Relaxed structures from a DFT study of LiTaO3 (R3c); LiNbO3-type structure, in shear on (0001) along [2-1-10]

They can include metastable forms, forms that only their symmetry keeps from distorting, and reference structures, such as a clean host or a free molecule. Many lattices were held, and may come from another functional.

The crystal (2 Li, 6 O and 2 Ta atoms), relaxed in r2SCAN with its shear strain held at 1.4% and its other strains free:
10
Lattice="2.6347 1.4813 4.5998 -2.5018 1.4813 4.5998 0.0603 -2.9666 4.5998" pbc="T T T"
Li 0.053 0.003 3.856
O -0.569 -1.44 5.511
O 1.641 0.152 5.493
O -0.85 1.266 5.496
Ta 0.107 -0.007 6.843
O 1.11 -1.315 7.807
O -1.543 -0.204 7.804
O 0.751 1.53 7.789
Li 0.148 -0.007 10.755
Ta 0.204 0 13.743

The crystal (2 Li, 6 O and 2 Ta atoms), relaxed in r2SCAN with its shear strain held at 3.5% and its other strains free:
10
Lattice="2.7353 1.4743 4.6026 -2.4035 1.4743 4.6026 0.1511 -2.9729 4.6026" pbc="T T T"
Li 0.136 0.004 3.86
O -0.459 -1.452 5.531
O 1.753 0.133 5.481
O -0.743 1.251 5.494
Ta 0.265 -0.025 6.85
O 1.268 -1.313 7.82
O -1.39 -0.207 7.813
O 0.914 1.524 7.777
Ta -2.226 -1.49 9.151
Li 0.375 -0.03 10.763

The crystal (2 Li, 6 O and 2 Ta atoms), relaxed in r2SCAN with its shear strain held at 7% and its other strains free:
10
Lattice="2.9027 1.4497 4.6152 -2.245 1.4497 4.6152 0.3081 -2.9943 4.6152" pbc="T T T"
Li 0.278 -0.009 3.881
O 1.941 0.09 5.471
O -0.568 1.215 5.497
O -0.271 -1.482 5.566
Ta 0.526 -0.077 6.877
O 1.535 -1.335 7.845
O -1.135 -0.233 7.838
O 1.18 1.491 7.774
Ta -1.881 -1.533 9.184
Li 0.749 -0.093 10.801

The crystal (2 Li, 6 O and 2 Ta atoms), relaxed in r2SCAN with its shear strain held at 10.5% and its other strains free:
10
Lattice="3.0676 1.4033 4.6401 -2.098 1.4033 4.6401 0.4791 -3.0347 4.6401" pbc="T T T"
Li 0.435 -0.046 3.933
O 2.123 0.033 5.474
O -0.399 1.163 5.509
O -0.078 -1.531 5.607
Ta 0.784 -0.165 6.923
O 1.434 1.422 7.793
O 1.802 -1.399 7.871
O -0.883 -0.3 7.88
Ta -1.529 -1.619 9.242
Li 1.127 -0.202 10.883

The crystal (2 Li, 6 O and 2 Ta atoms), relaxed in r2SCAN with its shear strain held at 17.5% and its other strains free:
10
Lattice="3.4252 1.2592 4.7306 -1.8629 1.2592 4.7306 0.8523 -3.1746 4.7306" pbc="T T T"
Li 0.89 -0.133 4.119
O 2.476 -0.083 5.535
O -0.1 0.987 5.553
O 0.328 -1.709 5.733
Ta 1.269 -0.428 7.055
O 2.327 -1.616 7.942
O 1.837 1.211 7.896
O -0.388 -0.548 8.05
Ta -0.844 -1.914 9.431
Li 1.92 -0.596 11.189

The crystal (2 Li, 6 O and 2 Ta atoms), relaxed in r2SCAN with its shear strain held at 12.25% and its other strains free:
10
Lattice="3.1533 1.378 4.6563 -2.03 1.378 4.6563 0.5669 -3.0583 4.6563" pbc="T T T"
Li 0.529 -0.063 3.969
O 2.213 0.007 5.479
O -0.319 1.133 5.517
O 0.02 -1.56 5.63
Ta 0.91 -0.211 6.95
O 1.551 1.384 7.809
O 1.935 -1.435 7.886
O -0.757 -0.341 7.908
Ta -1.358 -1.669 9.278
Li 1.32 -0.268 10.936

The crystal (2 Li, 6 O and 2 Ta atoms), relaxed in r2SCAN with its shear strain held at 15.75% and its other strains free:
10
Lattice="3.3331 1.3053 4.7025 -1.9134 1.3053 4.7025 0.7534 -3.1274 4.7025" pbc="T T T"
Li 0.762 -0.107 4.068
O 2.389 -0.052 5.51
O -0.171 1.046 5.539
O 0.223 -1.648 5.693
Ta 1.152 -0.345 7.018
O 2.198 -1.544 7.925
O 1.75 1.279 7.859
O -0.51 -0.465 7.994
Ta -1.016 -1.816 9.374
Li 1.716 -0.466 11.09

The crystal (2 Li, 6 O and 2 Ta atoms), relaxed in r2SCAN with its shear strain held at 14% and its other strains free:
10
Lattice="3.2405 1.3469 4.6773 -1.9665 1.3469 4.6773 0.6576 -3.0871 4.6773" pbc="T T T"
Li 0.635 -0.083 4.015
O 2.301 -0.021 5.491
O -0.242 1.097 5.528
O 0.12 -1.597 5.658
Ta 1.033 -0.268 6.982
O 1.659 1.339 7.831
O 2.067 -1.481 7.905
O -0.633 -0.393 7.945
Ta -1.186 -1.731 9.322
Li 1.517 -0.349 11.007

The crystal (2 Li, 6 O and 2 Ta atoms), relaxed in PBEsol with its shear strain held at 1.4% and its other strains free:
10
Lattice="2.6376 1.483 4.5926 -2.5047 1.483 4.5926 0.06 -2.9699 4.5926" pbc="T T T"
Li 0.052 0.003 3.843
O -0.564 -1.442 5.507
O 1.639 0.156 5.486
O -0.853 1.261 5.491
Ta 0.106 -0.007 6.828
O 1.115 -1.311 7.799
O -1.542 -0.209 7.795
O 0.746 1.533 7.779
Li 0.149 -0.007 10.732
Ta 0.203 0 13.717

The crystal (2 Li, 6 O and 2 Ta atoms), relaxed in PBEsol with its shear strain held at 3.5% and its other strains free:
10
Lattice="2.7383 1.4755 4.5952 -2.4064 1.4755 4.5952 0.1503 -2.9765 4.5952" pbc="T T T"
Li 0.137 0.005 3.848
O -0.454 -1.455 5.528
O 1.751 0.135 5.472
O -0.747 1.243 5.489
Ta 0.264 -0.026 6.834
O 1.274 -1.308 7.814
O -1.39 -0.211 7.803
O 0.908 1.527 7.765
Ta -2.23 -1.493 9.132
Li 0.374 -0.031 10.741

The crystal (2 Li, 6 O and 2 Ta atoms), relaxed in PBEsol with its shear strain held at 7% and its other strains free:
10
Lattice="2.9057 1.4526 4.6062 -2.2466 1.4526 4.6062 0.3053 -2.9967 4.6062" pbc="T T T"
Li 0.284 -0.004 3.872
O 1.936 0.093 5.456
O -0.571 1.205 5.489
O -0.268 -1.486 5.564
Ta 0.524 -0.075 6.858
O 1.541 -1.324 7.838
O -1.136 -0.232 7.826
O 1.172 1.499 7.753
Ta -1.887 -1.532 9.161
Li 0.748 -0.095 10.778

The crystal (2 Li, 6 O and 2 Ta atoms), relaxed in PBEsol with its shear strain held at 10.5% and its other strains free:
10
Lattice="3.0719 1.4117 4.6281 -2.0956 1.4117 4.6281 0.4702 -3.0318 4.6281" pbc="T T T"
Li 0.445 -0.032 3.922
O 2.117 0.04 5.451
O -0.4 1.154 5.497
O -0.078 -1.532 5.604
Ta 0.78 -0.151 6.899
O 1.427 1.441 7.763
O 1.81 -1.375 7.862
O -0.883 -0.287 7.865
Ta -1.541 -1.608 9.212
Li 1.125 -0.195 10.853

The crystal (2 Li, 6 O and 2 Ta atoms), relaxed in PBEsol with its shear strain held at 17.5% and its other strains free:
10
Lattice="3.4278 1.2654 4.7181 -1.8595 1.2654 4.7181 0.8426 -3.1687 4.7181" pbc="T T T"
Li 0.898 -0.118 4.099
O 2.473 -0.079 5.515
O -0.098 0.976 5.542
O 0.326 -1.712 5.733
Ta 1.264 -0.417 7.032
O 2.333 -1.594 7.934
O 1.828 1.227 7.867
O -0.389 -0.533 8.035
Ta -0.853 -1.904 9.403
Li 1.911 -0.581 11.149

The crystal (2 Li, 6 O and 2 Ta atoms), relaxed in PBEsol with its shear strain held at 12.25% and its other strains free:
10
Lattice="3.1572 1.3833 4.6458 -2.029 1.3833 4.6458 0.5594 -3.0574 4.6458" pbc="T T T"
Li 0.54 -0.051 3.959
O 2.206 0.012 5.459
O -0.321 1.121 5.507
O 0.021 -1.564 5.629
Ta 0.905 -0.205 6.929
O 1.542 1.398 7.782
O 1.943 -1.417 7.88
O -0.759 -0.332 7.896
Ta -1.368 -1.664 9.251
Li 1.318 -0.265 10.908

The crystal (2 Li, 6 O and 2 Ta atoms), relaxed in PBEsol with its shear strain held at 15.75% and its other strains free:
10
Lattice="3.3351 1.3116 4.6903 -1.9099 1.3116 4.6903 0.7447 -3.1229 4.6903" pbc="T T T"
Li 0.77 -0.093 4.053
O 2.384 -0.047 5.49
O -0.171 1.035 5.528
O 0.221 -1.65 5.692
Ta 1.148 -0.335 6.995
O 1.742 1.295 7.83
O 2.205 -1.523 7.917
O -0.512 -0.451 7.979
Ta -1.025 -1.807 9.345
Li 1.711 -0.455 11.056

The crystal (2 Li, 6 O and 2 Ta atoms), relaxed in PBEsol with its shear strain held at 14% and its other strains free:
10
Lattice="3.2446 1.3521 4.6662 -1.9652 1.3521 4.6662 0.6494 -3.0857 4.6662" pbc="T T T"
Li 0.651 -0.069 4.003
O 2.295 -0.016 5.471
O -0.244 1.084 5.517
O 0.12 -1.601 5.659
Ta 1.028 -0.262 6.961
O 1.647 1.352 7.804
O 2.075 -1.461 7.899
O -0.636 -0.383 7.932
Ta -1.196 -1.725 9.294
Li 1.512 -0.345 10.974

The crystal (2 Li, 6 O and 2 Ta atoms), relaxed in RPBE with its shear strain held at 1.4% and its other strains free:
10
Lattice="2.6896 1.512 4.6821 -2.5591 1.512 4.6821 0.0662 -3.0319 4.6821" pbc="T T T"
Li 0.059 -0.001 3.922
O -0.544 -1.481 5.602
O 1.66 0.196 5.589
O -0.901 1.267 5.592
Ta 0.113 -0.012 6.979
O 1.142 -1.31 7.94
O -1.551 -0.243 7.938
O 0.722 1.55 7.928
Ta -2.477 -1.514 9.32
Li 0.157 -0.007 10.946

The crystal (2 Li, 6 O and 2 Ta atoms), relaxed in RPBE with its shear strain held at 3.5% and its other strains free:
10
Lattice="2.7904 1.498 4.6876 -2.4661 1.498 4.6876 0.1672 -3.0435 4.6876" pbc="T T T"
Li 0.152 -0.012 3.933
O -0.431 -1.497 5.62
O 1.771 0.174 5.584
O -0.799 1.25 5.592
Ta 0.278 -0.045 6.99
O -1.4 -0.26 7.948
O 0.878 1.531 7.925
O 1.301 -1.323 7.954
Ta -2.259 -1.535 9.334
Li 0.394 -0.039 10.964

The crystal (2 Li, 6 O and 2 Ta atoms), relaxed in RPBE with its shear strain held at 7% and its other strains free:
10
Lattice="2.9627 1.4544 4.7078 -2.3221 1.4544 4.7078 0.3424 -3.0815 4.7078" pbc="T T T"
Li 0.317 -0.048 3.978
O 1.958 0.123 5.588
O -0.632 1.201 5.594
O -0.237 -1.543 5.656
Ta 0.545 -0.135 7.024
O 1.126 1.47 7.936
O 1.57 -1.379 7.98
O -1.149 -0.321 7.982
Ta -1.901 -1.616 9.378
Li 0.789 -0.146 11.035

The crystal (2 Li, 6 O and 2 Ta atoms), relaxed in RPBE with its shear strain held at 14% and its other strains free:
10
Lattice="3.3276 1.2948 4.7889 -2.1018 1.2948 4.7889 0.7404 -3.2498 4.7889" pbc="T T T"
Li 0.778 -0.15 4.15
O 2.309 0.001 5.642
O -0.348 1.011 5.614
O 0.183 -1.743 5.775
Ta 1.049 -0.441 7.141
O 2.123 -1.625 8.038
O 1.521 1.233 8.026
O -0.645 -0.602 8.136
Ta -1.205 -1.952 9.543
Li 1.607 -0.619 11.329

The crystal (2 Li, 6 O and 2 Ta atoms), relaxed in RPBE with its shear strain held at 8.75% and its other strains free:
10
Lattice="3.0508 1.425 4.7226 -2.256 1.425 4.7226 0.434 -3.1098 4.7226" pbc="T T T"
Li 0.416 -0.067 4.013
O 2.049 0.094 5.593
O -0.553 1.167 5.598
O -0.137 -1.578 5.68
Ta 0.674 -0.192 7.048
O 1.241 1.427 7.948
O 1.707 -1.421 7.994
O -1.023 -0.367 8.008
Ta -1.725 -1.675 9.409
Li 0.988 -0.227 11.088

The crystal (2 Li, 6 O and 2 Ta atoms), relaxed in RPBE with its shear strain held at 12.25% and its other strains free:
10
Lattice="3.2347 1.3423 4.7644 -2.1467 1.3423 4.7644 0.6323 -3.1964 4.7644" pbc="T T T"
Li 0.658 -0.119 4.107
O 2.222 0.032 5.619
O -0.413 1.069 5.608
O 0.071 -1.68 5.74
Ta 0.925 -0.351 7.108
O 1.984 -1.548 8.023
O 1.434 1.305 7.993
O -0.772 -0.512 8.088
Ta -1.379 -1.849 9.493
Li 1.397 -0.473 11.24

The crystal (2 Li, 6 O and 2 Ta atoms), relaxed in RPBE with its shear strain held at 11.37% and its other strains free:
10
Lattice="3.1878 1.3652 4.7526 -2.1717 1.3652 4.7526 0.5806 -3.1717 4.7526" pbc="T T T"
Li 0.594 -0.105 4.083
O 2.179 0.048 5.61
O -0.447 1.097 5.605
O 0.018 -1.651 5.723
Ta 0.863 -0.307 7.092
O 1.914 -1.512 8.016
O 1.389 1.339 7.979
O -0.835 -0.471 8.065
Ta -1.465 -1.8 9.47
Li 1.292 -0.404 11.197

The crystal (2 Li, 6 O and 2 Ta atoms), relaxed in RPBE with its shear strain held at 10.5% and its other strains free:
10
Lattice="3.1427 1.3892 4.7417 -2.1978 1.3892 4.7417 0.5296 -3.1462 4.7417" pbc="T T T"
Li 0.534 -0.089 4.06
O 2.137 0.065 5.603
O -0.481 1.123 5.602
O -0.034 -1.621 5.707
Ta 0.8 -0.261 7.076
O 1.843 -1.474 8.01
O -0.898 -0.429 8.042
O 1.341 1.376 7.965
Ta -1.552 -1.749 9.448
Li 1.192 -0.331 11.157
